Relaxed structures: Fm-3m HfO2(111) on Pm-3m BaZrO3(100)

5 cells of HfO2(111) on 3 of BaZrO3(100), with [1-21] along [011]; the film is strained by −0.1% and −3.9% in the plane and +2.6% along its normal. The learned potential PET-MAD placed the film on the substrate, for up to three pairs of terminations. DFT then relaxed up to 6 Å on each side of the interface, with the rest of the substrate held and the rest of the film rigid, and the same atoms of each slab alone.

The interface (15 Ba, 35 Hf, 115 O and 15 Zr atoms), relaxed in r2SCAN+rVV10:
180
Lattice="4.1947 4.1947 0 -8.3894 4.1947 0 0 0 56" pbc="T T F"
O -2.106 2.092 7.598
O 2.089 2.092 7.598
O -2.106 6.287 7.598
Ba -8.383 4.197 7.748
Ba -4.188 4.197 7.748
Ba 0.007 4.197 7.748
Zr -2.097 2.097 9.639
Zr -6.291 6.291 9.639
Zr -2.097 6.291 9.639
O -0.001 2.091 9.665
O -6.294 4.192 9.665
O -2.099 4.192 9.665
O 2.095 4.192 9.665
O -4.196 6.285 9.665
O -0.001 6.285 9.665
O -2.098 2.096 11.79
O 2.097 2.096 11.79
Ba -4.194 4.194 11.813
Ba 0 4.194 11.813
Ba 4.195 4.194 11.813
O -2.098 6.29 11.79
O -4.195 2.097 13.88
Zr -2.097 2.097 13.88
O 0 2.097 13.88
Zr 2.097 2.097 13.88
O -6.292 4.195 13.88
O -2.097 4.195 13.88
O 2.097 4.195 13.88
O -4.195 6.292 13.88
Zr -2.097 6.292 13.88
Ba 0 0 15.977
O -2.097 2.097 15.977
O 2.097 2.097 15.977
Ba -4.195 4.195 15.977
Ba 0 4.195 15.977
O -2.097 6.292 15.977
O -4.195 2.097 18.074
Zr -2.097 2.097 18.074
O 0 2.097 18.074
Zr 2.097 2.097 18.074
O -6.292 4.195 18.074
O -2.097 4.195 18.074
O 2.097 4.195 18.074
O -4.195 6.292 18.074
Zr -2.097 6.292 18.074
Ba 0 0 20.172
O -2.097 2.097 20.172
O 2.097 2.097 20.172
Ba -4.195 4.195 20.172
Ba 0 4.195 20.172
O -2.097 6.292 20.172
O 0 2.109 22.15
Zr 2.079 2.08 22.243
O -6.28 4.194 22.151
Zr -2.089 2.1 22.272
O -2.129 4.206 22.292
O 2.11 4.181 22.315
O -4.208 6.303 22.315
Zr -2.096 6.301 22.272
O 0.012 6.26 22.292
Ba 4.187 4.188 24.266
O 1.873 1.876 24.38
O -1.881 2.136 24.362
Ba -4.208 4.177 24.376
Ba -0.02 4.184 24.376
O -2.059 6.509 24.363
O 2.192 4.214 26.075
O -4.177 6.388 26.074
O -2.166 4.207 26.214
O 0.011 6.226 26.215
Zr -2.196 2.086 26.421
Zr 2.225 2.227 26.364
Zr -2.11 6.194 26.422
O 0.053 2.382 26.922
O -6.012 4.252 26.92
O -1.83 1.514 28.45
O -2.684 6.564 28.45
O 2.179 2.181 28.497
O -3.807 3.609 28.799
O -0.591 4.59 28.797
Hf -0.039 2.56 28.934
Hf -5.837 4.161 28.932
O 0.537 0.542 29.594
Hf -3.447 1.727 29.755
Hf 3.309 3.314 29.782
Hf -2.473 4.947 29.757
O 1.414 3.874 30.309
O -4.518 5.617 30.312
O -1.809 3.026 30.443
O -1.175 6.583 30.445
O 3.436 3.443 31.811
O -2.567 4.992 31.841
O 0.795 5.828 31.839
O 0.046 2.368 31.982
O -6.027 4.247 31.981
Hf -1.902 2.998 32.598
Hf 1.321 3.876 32.635
Hf -4.519 5.52 32.635
Hf -1.203 6.492 32.597
Hf 0.562 0.568 32.815
O -3.937 3.614 33.37
O -0.585 4.458 33.37
O -1.476 1.077 33.456
O 2.023 2.028 33.461
O -3.123 6.918 33.454
O 0.491 0.496 34.891
O -2.026 3.013 34.891
O 1.33 3.852 34.891
O -4.543 5.53 34.891
O -1.187 6.369 34.891
Hf -1.457 1.066 35.656
Hf 1.899 1.905 35.656
Hf -3.974 3.583 35.656
Hf -0.618 4.422 35.656
Hf -3.135 6.939 35.656
O -0.049 2.474 36.419
O 3.307 3.313 36.419
O -5.921 4.152 36.419
O -2.565 4.991 36.419
O 0.79 5.83 36.419
O -1.467 1.056 37.875
O 1.889 1.895 37.875
O -3.984 3.572 37.875
O -0.628 4.411 37.875
O -3.145 6.928 37.875
Hf -0.059 2.464 38.64
Hf 3.297 3.303 38.64
Hf -5.931 4.142 38.64
Hf -2.575 4.981 38.64
Hf 0.78 5.82 38.64
O 0.511 0.516 39.404
O -2.006 3.033 39.404
O 1.35 3.872 39.404
O -4.523 5.55 39.404
O -1.167 6.389 39.404
O -0.069 2.454 40.86
O 3.287 3.293 40.86
O -5.941 4.132 40.86
O -2.585 4.971 40.86
O 0.77 5.81 40.86
Hf 0.501 0.507 41.624
Hf -2.016 3.024 41.624
Hf 1.34 3.863 41.624
Hf -4.533 5.541 41.624
Hf -1.177 6.38 41.624
O -1.447 1.076 42.388
O 1.909 1.915 42.388
O -3.964 3.593 42.388
O -0.608 4.432 42.388
O -3.125 6.948 42.388
O 0.468 0.472 43.854
O -2.049 2.989 43.854
O 1.307 3.828 43.854
O -4.566 5.506 43.854
O -1.21 6.345 43.854
Hf -1.487 1.036 44.618
Hf 1.868 1.875 44.618
Hf -4.004 3.553 44.618
Hf -0.648 4.392 44.618
Hf -3.165 6.909 44.618
O -0.079 2.442 45.391
O 3.277 3.281 45.391
O -5.952 4.12 45.391
O -2.596 4.958 45.391
O 0.76 5.797 45.391
O -1.521 0.999 46.798
O 1.835 1.838 46.798
O -4.038 3.516 46.798
O -0.682 4.355 46.798
O -3.199 6.872 46.798
Hf -0.099 2.422 47.563
Hf 3.256 3.261 47.563
Hf -5.972 4.1 47.563
Hf -2.616 4.939 47.563
Hf 0.739 5.778 47.563
O 0.439 0.442 48.403
O -2.078 2.958 48.403
O 1.278 3.797 48.403
O -4.595 5.475 48.403
O -1.239 6.314 48.403

The strained slab of Fm-3m HfO2(111) alone (35 Hf and 70 O atoms), relaxed in r2SCAN+rVV10:
105
Lattice="4.1947 4.1947 0 -8.3894 4.1947 0 0 0 33.6" pbc="T T F"
O -1.386 1.138 7.035
O 1.97 1.977 7.035
O -3.901 3.655 7.035
O -0.548 4.495 7.036
O -3.063 7.009 7.036
Hf -0.01 2.513 7.87
Hf 3.345 3.353 7.869
Hf -5.883 4.192 7.87
Hf -2.526 5.031 7.868
Hf 0.829 5.87 7.869
O 0.573 0.58 8.634
O -1.943 3.096 8.636
O 1.411 3.935 8.635
O -4.462 5.613 8.636
O -1.104 6.454 8.636
O -0.033 2.491 10.046
O 3.323 3.331 10.045
O -5.907 4.169 10.046
O -2.55 5.008 10.044
O 0.806 5.847 10.045
Hf 0.533 0.541 10.818
Hf -1.984 3.058 10.817
Hf 1.372 3.897 10.817
Hf -4.5 5.575 10.817
Hf -1.145 6.414 10.817
O -1.419 1.105 11.586
O 1.937 1.945 11.586
O -3.936 3.622 11.585
O -0.581 4.461 11.586
O -3.097 6.978 11.586
O 0.493 0.501 13.052
O -2.024 3.018 13.052
O 1.332 3.857 13.052
O -4.541 5.535 13.052
O -1.185 6.374 13.052
Hf -1.454 1.071 13.816
Hf 1.901 1.91 13.816
Hf -3.971 3.588 13.816
Hf -0.616 4.427 13.816
Hf -3.132 6.944 13.816
O -0.046 2.479 14.58
O 3.31 3.318 14.58
O -5.919 4.157 14.58
O -2.563 4.996 14.58
O 0.793 5.835 14.58
O -1.464 1.061 16.036
O 1.891 1.9 16.036
O -3.981 3.578 16.036
O -0.626 4.417 16.036
O -3.142 6.933 16.036
Hf -0.056 2.47 16.801
Hf 3.3 3.308 16.801
Hf -5.929 4.147 16.801
Hf -2.573 4.986 16.801
Hf 0.783 5.825 16.801
O 0.513 0.522 17.564
O -2.004 3.038 17.564
O 1.352 3.877 17.564
O -4.521 5.555 17.564
O -1.165 6.394 17.564
O -0.066 2.459 19.02
O 3.29 3.298 19.02
O -5.939 4.137 19.02
O -2.583 4.976 19.02
O 0.773 5.815 19.02
Hf 0.503 0.512 19.785
Hf -2.014 3.029 19.785
Hf 1.342 3.868 19.785
Hf -4.531 5.546 19.785
Hf -1.175 6.385 19.785
O -1.444 1.081 20.549
O 1.911 1.92 20.549
O -3.961 3.598 20.549
O -0.605 4.437 20.549
O -3.122 6.954 20.549
O 0.47 0.477 22.014
O -2.046 2.994 22.014
O 1.309 3.833 22.014
O -4.563 5.511 22.014
O -1.208 6.35 22.014
Hf -1.485 1.041 22.779
Hf 1.871 1.88 22.779
Hf -4.002 3.558 22.779
Hf -0.646 4.397 22.779
Hf -3.163 6.914 22.779
O -0.077 2.447 23.551
O 3.279 3.286 23.551
O -5.949 4.125 23.551
O -2.593 4.964 23.551
O 0.762 5.803 23.551
O -1.518 1.004 24.959
O 1.837 1.843 24.959
O -4.035 3.521 24.959
O -0.68 4.36 24.959
O -3.196 6.877 24.959
Hf -0.097 2.427 25.724
Hf 3.259 3.266 25.724
Hf -5.97 4.105 25.724
Hf -2.614 4.944 25.724
Hf 0.742 5.783 25.724
O 0.441 0.447 26.564
O -2.075 2.963 26.564
O 1.28 3.803 26.564
O -4.592 5.48 26.564
O -1.236 6.319 26.564

The interface (15 Ba, 35 Hf, 115 O and 15 Zr atoms), relaxed in r2SCAN+rVV10:
180
Lattice="4.1947 4.1947 0 -8.3894 4.1947 0 0 0 56" pbc="T T F"
O 0.002 2.095 7.543
O -6.289 4.192 7.545
O -2.094 4.192 7.545
O 2.101 4.192 7.545
O -4.192 6.289 7.543
O 0.002 6.289 7.543
Zr -2.099 2.093 7.571
Zr -6.294 6.288 7.571
Zr -2.099 6.288 7.571
Ba -4.197 4.192 9.478
Ba -0.002 4.192 9.478
Ba 4.193 4.192 9.478
O -2.095 2.096 9.554
O -6.29 6.29 9.554
O -2.095 6.29 9.554
Zr -2.1 2.096 11.674
O 0.001 2.094 11.665
Zr 2.095 2.096 11.674
O -6.289 4.194 11.666
O -2.094 4.194 11.666
O 2.1 4.194 11.666
O -4.193 6.289 11.665
Zr -2.1 6.291 11.674
O 0.001 6.289 11.665
Ba 0 0 13.749
O -2.097 2.097 13.749
O 2.097 2.097 13.749
Ba -4.195 4.195 13.749
Ba 0 4.195 13.749
O -2.097 6.292 13.749
O -4.195 2.097 15.846
Zr -2.097 2.097 15.846
O 0 2.097 15.846
Zr 2.097 2.097 15.846
O -6.292 4.195 15.846
O -2.097 4.195 15.846
O 2.097 4.195 15.846
O -4.195 6.292 15.846
Zr -2.097 6.292 15.846
Ba 0 0 17.944
O -2.097 2.097 17.944
O 2.097 2.097 17.944
Ba -4.195 4.195 17.944
Ba 0 4.195 17.944
O -2.097 6.292 17.944
O -4.195 2.097 20.041
Zr -2.097 2.097 20.041
O 0 2.097 20.041
Zr 2.097 2.097 20.041
O -6.292 4.195 20.041
O -2.097 4.195 20.041
O 2.097 4.195 20.041
O -4.195 6.292 20.041
Zr -2.097 6.292 20.041
O -2.019 2.04 22.114
Ba -4.153 4.165 22.138
Ba -0.024 4.236 22.137
O -2.166 6.355 22.106
Ba -4.193 8.386 22.107
O 2.071 2.096 22.186
O -2.1 4.198 24.121
O 0.003 6.281 24.072
Zr -6.284 6.299 24.192
Zr -2.085 2.115 24.293
O -6.297 4.237 24.339
O 2.121 4.163 24.323
O -4.225 6.294 24.308
Zr -2.074 6.295 24.276
O 0.045 2.111 24.423
O -2.312 2.135 26.239
O -2.031 6.225 26.239
Ba -4.179 8.351 26.226
Ba -4.107 4.179 26.287
Ba 0.007 4.332 26.317
O -6.136 6.32 26.956
O 1.634 4.245 28.706
O -7.664 4.761 28.695
O -3.996 5.648 28.704
O -1.603 3.306 28.906
Hf -6.139 6.295 28.944
O -0.708 6.589 28.899
Hf -1.083 1.252 29.748
Hf -2.781 7.131 29.734
Hf -3.635 3.796 29.8
Hf -0.22 4.588 29.813
O 0.477 2.602 30.317
O -5.623 4.481 30.308
O -4.837 7.575 30.331
O -2.982 1.846 30.546
O -2.183 5.232 30.536
O -1.025 1.211 31.845
O -2.814 7.186 31.841
O -3.725 3.772 31.877
O -0.255 4.495 31.884
O -6.161 6.248 32.14
Hf -4.766 7.644 32.629
Hf -3.081 1.787 32.69
Hf 0.35 2.589 32.665
Hf -5.629 4.368 32.66
Hf -2.241 5.138 32.685
O -1.707 3.19 33.404
O 1.695 4.105 33.428
O -4.114 5.716 33.431
O -0.834 6.513 33.404
O -7.586 4.825 33.489
O -3.113 1.749 34.894
O 0.242 2.588 34.894
O -5.63 4.266 34.894
O -2.275 5.104 34.894
O -4.791 7.621 34.894
Hf -1.705 3.158 35.658
Hf 1.651 3.997 35.658
Hf -7.578 4.835 35.658
Hf -4.222 5.674 35.658
Hf -0.866 6.513 35.658
O -1.136 1.21 36.422
O -3.653 3.727 36.422
O -0.297 4.566 36.422
O -6.17 6.243 36.422
O -2.814 7.082 36.422
O -1.715 3.147 37.878
O 1.641 3.986 37.878
O -7.588 4.825 37.878
O -4.232 5.664 37.878
O -0.876 6.503 37.878
Hf -1.146 1.2 38.642
Hf -3.663 3.717 38.642
Hf -0.307 4.556 38.642
Hf -6.18 6.234 38.642
Hf -2.824 7.073 38.642
O -3.093 1.769 39.406
O 0.262 2.608 39.406
O -5.61 4.286 39.406
O -2.255 5.125 39.406
O -4.771 7.642 39.406
O -1.156 1.19 40.862
O -3.673 3.706 40.862
O -0.317 4.545 40.862
O -6.19 6.223 40.862
O -2.834 7.062 40.862
Hf -3.103 1.759 41.627
Hf 0.252 2.598 41.627
Hf -5.62 4.276 41.627
Hf -2.264 5.115 41.627
Hf -4.781 7.632 41.627
O -1.695 3.167 42.39
O 1.661 4.006 42.39
O -7.568 4.845 42.39
O -4.212 5.684 42.39
O -0.856 6.523 42.39
O -3.136 1.725 43.856
O 0.22 2.563 43.856
O -5.653 4.241 43.856
O -2.297 5.08 43.856
O -4.814 7.597 43.856
Hf -1.736 3.128 44.621
Hf 1.62 3.967 44.621
Hf -7.608 4.806 44.621
Hf -4.253 5.644 44.621
Hf -0.897 6.483 44.621
O -1.166 1.177 45.393
O -3.683 3.694 45.393
O -0.327 4.533 45.393
O -6.2 6.211 45.393
O -2.844 7.05 45.393
O -1.769 3.091 46.8
O 1.587 3.93 46.8
O -7.642 4.769 46.8
O -4.286 5.608 46.8
O -0.93 6.447 46.8
Hf -1.187 1.158 47.565
Hf -3.703 3.674 47.565
Hf -0.348 4.513 47.565
Hf -6.22 6.191 47.565
Hf -2.865 7.03 47.565
O -3.165 1.694 48.406
O 0.191 2.533 48.406
O -5.682 4.211 48.406
O -2.326 5.05 48.406
O -4.843 7.567 48.406
